Relaxed structures from a DFT study of H at the Σ3 (111)[1-10] symmetric tilt grain boundary (coherent twin) in fcc Rh

They can include metastable forms and reference structures, such as a clean host or a free molecule. Learned potentials proposed many of the starting structures, and made any amorphous part.

A bicrystal and its third vector (HRh144), relaxed in r2SCAN:
145
Lattice="8.0623 4.6548 0 -8.0623 4.6548 0 0 0 26.3442" pbc="T T T"
Rh -0.675 1.162 0
Rh 2.013 1.162 0
Rh -4.706 3.489 0
Rh -2.019 3.489 0
Rh 0.669 3.49 0
Rh 3.356 3.489 0
Rh 6.044 3.489 0
Rh -3.362 5.817 0
Rh -0.675 5.816 0
Rh 2.013 5.817 0
Rh 4.7 5.816 0
Rh 0.669 8.144 0
Rh 0.669 0.386 2.198
Rh -3.362 2.714 2.199
Rh -0.675 2.714 2.199
Rh 2.013 2.714 2.199
Rh 4.7 2.714 2.199
Rh -4.706 5.041 2.199
Rh -2.018 5.041 2.2
Rh 0.669 5.041 2.199
Rh 3.356 5.041 2.2
Rh 6.044 5.041 2.199
Rh -0.675 7.369 2.199
Rh 2.013 7.369 2.199
Rh -2.019 1.939 4.386
Rh 0.669 1.938 4.385
Rh 3.357 1.939 4.386
Rh -6.049 4.266 4.385
Rh -3.362 4.266 4.385
Rh -0.675 4.266 4.385
Rh 2.013 4.265 4.385
Rh 4.7 4.266 4.385
Rh 7.388 4.266 4.385
Rh -2.018 6.593 4.385
Rh 0.669 6.593 4.386
Rh 3.356 6.593 4.385
Rh -0.676 1.164 6.58
Rh 2.014 1.164 6.58
Rh -4.705 3.49 6.581
Rh -2.018 3.491 6.582
Rh 0.669 3.491 6.581
Rh 3.357 3.491 6.582
Rh 6.044 3.49 6.581
Rh -3.361 5.817 6.582
Rh -0.675 5.817 6.582
Rh 2.013 5.817 6.582
Rh 4.7 5.817 6.582
Rh 0.669 8.144 6.58
Rh 0.669 0.387 8.766
Rh -3.363 2.716 8.778
Rh -0.677 2.715 8.777
Rh 2.016 2.715 8.777
Rh 4.702 2.716 8.778
Rh -4.704 5.044 8.777
Rh -2.018 5.042 8.778
Rh 0.669 5.041 8.778
Rh 3.357 5.042 8.778
Rh 6.042 5.044 8.777
Rh -0.674 7.367 8.777
Rh 2.012 7.367 8.777
Rh 0.669 1.969 10.948
Rh -6.023 4.252 10.948
Rh 7.362 4.252 10.948
Rh -2.028 1.945 10.966
Rh 3.367 1.945 10.966
Rh -3.359 4.269 10.97
Rh -0.677 4.268 10.97
Rh 2.016 4.268 10.969
Rh 4.698 4.269 10.97
Rh -2.018 6.591 10.97
Rh 0.669 6.582 10.966
Rh 3.356 6.591 10.97
H 0.67 0.388 12.074
Rh -0.701 1.179 13.197
Rh 2.04 1.179 13.197
Rh -4.696 3.486 13.178
Rh -2.018 3.493 13.175
Rh 0.67 3.501 13.178
Rh 3.357 3.493 13.175
Rh 6.036 3.486 13.178
Rh -3.36 5.817 13.175
Rh -0.676 5.817 13.175
Rh 2.015 5.817 13.175
Rh 4.699 5.817 13.175
Rh 0.67 8.115 13.197
Rh -2.021 1.941 15.384
Rh 0.669 1.942 15.385
Rh 3.36 1.941 15.384
Rh -6.047 4.265 15.385
Rh -3.361 4.267 15.379
Rh -0.675 4.267 15.379
Rh 2.014 4.267 15.379
Rh 4.7 4.267 15.379
Rh 7.386 4.265 15.385
Rh -2.018 6.594 15.379
Rh 0.669 6.591 15.384
Rh 3.357 6.594 15.379
Rh 0.669 0.387 17.568
Rh -3.363 2.715 17.568
Rh -0.675 2.716 17.567
Rh 2.013 2.716 17.567
Rh 4.701 2.715 17.568
Rh -4.705 5.042 17.567
Rh -2.018 5.042 17.566
Rh 0.669 5.041 17.568
Rh 3.357 5.042 17.566
Rh 6.043 5.042 17.567
Rh -0.675 7.369 17.567
Rh 2.013 7.369 17.567
Rh -0.675 1.163 19.763
Rh 2.013 1.163 19.763
Rh -4.706 3.49 19.763
Rh -2.019 3.491 19.763
Rh 0.669 3.49 19.763
Rh 3.357 3.49 19.763
Rh 6.044 3.49 19.763
Rh -3.362 5.818 19.763
Rh -0.675 5.817 19.763
Rh 2.013 5.817 19.763
Rh 4.7 5.818 19.763
Rh 0.669 8.145 19.763
Rh -2.019 1.938 21.959
Rh 0.669 1.938 21.959
Rh 3.357 1.938 21.959
Rh -6.05 4.266 21.959
Rh -3.362 4.266 21.959
Rh -0.675 4.266 21.959
Rh 2.013 4.266 21.959
Rh 4.7 4.266 21.959
Rh 7.388 4.266 21.959
Rh -2.018 6.593 21.959
Rh 0.669 6.593 21.959
Rh 3.356 6.593 21.959
Rh 0.669 0.387 24.146
Rh -3.362 2.714 24.146
Rh -0.675 2.714 24.146
Rh 2.013 2.714 24.146
Rh 4.7 2.714 24.146
Rh -4.706 5.041 24.146
Rh -2.018 5.041 24.146
Rh 0.669 5.041 24.146
Rh 3.356 5.041 24.145
Rh 6.044 5.041 24.145
Rh -0.675 7.369 24.146
Rh 2.013 7.369 24.146

A bicrystal and its third vector (HRh60), relaxed in r2SCAN:
61
Lattice="4.0312 2.3274 0.0002 -5.3749 4.6548 0 0.0008 0.0009 26.3781" pbc="T T T"
Rh -0.67 1.166 -0.002
Rh 2.018 1.166 -0.001
Rh -2.013 3.493 -0.002
Rh 0.674 3.493 -0.002
Rh -0.669 5.821 -0.002
Rh 0.674 0.39 2.197
Rh -0.67 2.717 2.198
Rh 2.018 2.717 2.198
Rh -2.013 5.045 2.198
Rh 0.674 5.045 2.198
Rh -2.015 1.941 4.384
Rh 0.673 1.941 4.384
Rh 3.36 1.941 4.385
Rh -3.359 4.269 4.384
Rh -0.671 4.269 4.385
Rh -0.673 1.166 6.58
Rh 2.016 1.165 6.579
Rh -2.015 3.492 6.581
Rh 0.672 3.493 6.581
Rh -0.671 5.819 6.58
Rh 0.672 0.39 8.766
Rh -0.675 2.716 8.778
Rh 2.016 2.718 8.776
Rh -2.015 5.044 8.776
Rh 0.669 5.042 8.778
Rh -2.025 1.944 10.975
Rh 3.343 1.933 10.95
Rh 0.669 1.968 10.955
Rh -3.337 4.253 10.955
Rh -0.674 4.259 10.975
H 0.67 0.388 12.09
Rh -0.699 1.178 13.216
Rh 2.029 1.174 13.222
Rh -2.01 3.487 13.196
Rh 0.67 3.501 13.197
Rh -0.674 5.791 13.217
Rh -2.019 1.941 15.412
Rh 0.67 1.943 15.412
Rh 3.358 1.941 15.418
Rh -3.359 4.267 15.413
Rh -0.674 4.266 15.412
Rh 0.672 0.39 17.6
Rh -0.673 2.716 17.599
Rh 2.014 2.717 17.598
Rh -2.016 5.044 17.598
Rh 0.67 5.044 17.599
Rh -0.672 1.165 19.794
Rh 2.016 1.166 19.795
Rh -2.016 3.493 19.794
Rh 0.672 3.493 19.795
Rh -0.672 5.82 19.795
Rh -2.014 1.942 21.991
Rh 0.673 1.942 21.991
Rh 3.361 1.942 21.99
Rh -3.358 4.269 21.991
Rh -0.671 4.269 21.99
Rh 0.675 0.391 24.177
Rh -0.669 2.719 24.177
Rh 2.018 2.718 24.177
Rh -2.013 5.046 24.178
Rh 0.675 5.046 24.177

A bicrystal and its third vector (HRh36), relaxed in r2SCAN:
37
Lattice="4.0312 2.3274 0 -4.0312 2.3274 0 0 0.0003 26.4062" pbc="T T T"
Rh 0.671 0.389 2.195
Rh -0.673 2.717 2.196
Rh 2.014 2.717 2.196
Rh -2.016 1.941 4.382
Rh 0.671 1.942 4.382
Rh 3.358 1.941 4.382
Rh -0.674 1.166 6.577
Rh 2.015 1.166 6.577
Rh 0.67 3.491 6.577
Rh 0.67 0.389 8.764
Rh -0.674 2.717 8.773
Rh 2.013 2.717 8.773
Rh -2 1.93 10.957
Rh 3.338 1.93 10.958
Rh 0.669 1.963 10.957
H 0.67 0.39 12.097
Rh -0.695 1.176 13.238
Rh 2.031 1.176 13.239
Rh 0.667 3.47 13.238
Rh -2.02 1.941 15.444
Rh 0.668 1.941 15.444
Rh 3.356 1.941 15.443
Rh 0.669 0.39 17.629
Rh -0.676 2.717 17.625
Rh 2.012 2.717 17.625
Rh -0.675 1.166 19.822
Rh 2.013 1.166 19.822
Rh 0.669 3.493 19.822
Rh -2.018 1.942 22.018
Rh 0.669 1.942 22.018
Rh 3.357 1.941 22.018
Rh 0.67 0.39 24.206
Rh -0.674 2.717 24.205
Rh 2.014 2.717 24.204
Rh -0.674 1.165 26.403
Rh 2.015 1.166 26.403
Rh 0.671 3.492 26.403
